Relaxed structures: CrMn2Ni

In CrMn2Ni, one Cr atom in 8 was replaced by V, Nb or Sn. All runs used one cell of 32 atoms, in which the atoms and the lattice relaxed.

CrMn2Ni (Fm-3m), spin-polarized, relaxed in r2SCAN (doubtful):
{"group": "Fm-3m", "cell": {"a": 5.932}, "sites": [["Cr", "4a", 0, 0, 0], ["Mn", "8c", 0.25, 0.25, 0.25], ["Ni", "4b", 0, 0, 0.5]]}

V substituting for Cr in CrMn2Ni (Fm-3m), 1 in 8, spin-polarized, relaxed in PBEsol (doubtful):
{"group": "Fm-3m", "cell": {"a": 11.306}, "sites": [["Cr", "4b", 0, 0, 0.5], ["Cr", "24d", 0, 0.25, 0.25], ["Mn", "32f", 0.125, 0.125, 0.375], ["Mn", "32f", 0.1255, 0.1255, 0.1255], ["Ni", "8c", 0.25, 0.25, 0.25], ["Ni", "24e", 0, 0, 0.2501], ["V", "4a", 0, 0, 0]]}

V substituting for Cr in CrMn2Ni (Fm-3m), 1 in 8, spin-polarized, relaxed in r2SCAN (doubtful):
{"group": "Fm-3m", "cell": {"a": 11.865}, "sites": [["Cr", "4b", 0, 0, 0.5], ["Cr", "24d", 0, 0.25, 0.25], ["Mn", "32f", 0.1247, 0.1247, 0.1247], ["Mn", "32f", 0.1251, 0.1251, 0.3749], ["Ni", "8c", 0.25, 0.25, 0.25], ["Ni", "24e", 0, 0, 0.2508], ["V", "4a", 0, 0, 0]]}

Nb substituting for Cr in CrMn2Ni (Fm-3m), 1 in 8, spin-polarized, relaxed in PBEsol (doubtful):
{"group": "Fm-3m", "cell": {"a": 11.358}, "sites": [["Cr", "4b", 0, 0, 0.5], ["Cr", "24d", 0, 0.25, 0.25], ["Mn", "32f", 0.1249, 0.1249, 0.3751], ["Mn", "32f", 0.1279, 0.1279, 0.1279], ["Nb", "4a", 0, 0, 0], ["Ni", "8c", 0.25, 0.25, 0.25], ["Ni", "24e", 0, 0, 0.2514]]}

Nb substituting for Cr in CrMn2Ni (Fm-3m), 1 in 8, spin-polarized, relaxed in r2SCAN (doubtful):
{"group": "Fm-3m", "cell": {"a": 11.905}, "sites": [["Cr", "4b", 0, 0, 0.5], ["Cr", "24d", 0, 0.25, 0.25], ["Mn", "32f", 0.1249, 0.1249, 0.3751], ["Mn", "32f", 0.1265, 0.1265, 0.1265], ["Nb", "4a", 0, 0, 0], ["Ni", "8c", 0.25, 0.25, 0.25], ["Ni", "24e", 0, 0, 0.2519]]}

Sn substituting for Cr in CrMn2Ni (Fm-3m), 1 in 8, spin-polarized, relaxed in PBEsol (doubtful):
{"group": "Fm-3m", "cell": {"a": 11.399}, "sites": [["Cr", "4b", 0, 0, 0.5], ["Cr", "24d", 0, 0.25, 0.25], ["Mn", "32f", 0.1243, 0.1243, 0.3757], ["Mn", "32f", 0.1299, 0.1299, 0.1299], ["Ni", "8c", 0.25, 0.25, 0.25], ["Ni", "24e", 0, 0, 0.2511], ["Sn", "4a", 0, 0, 0]]}
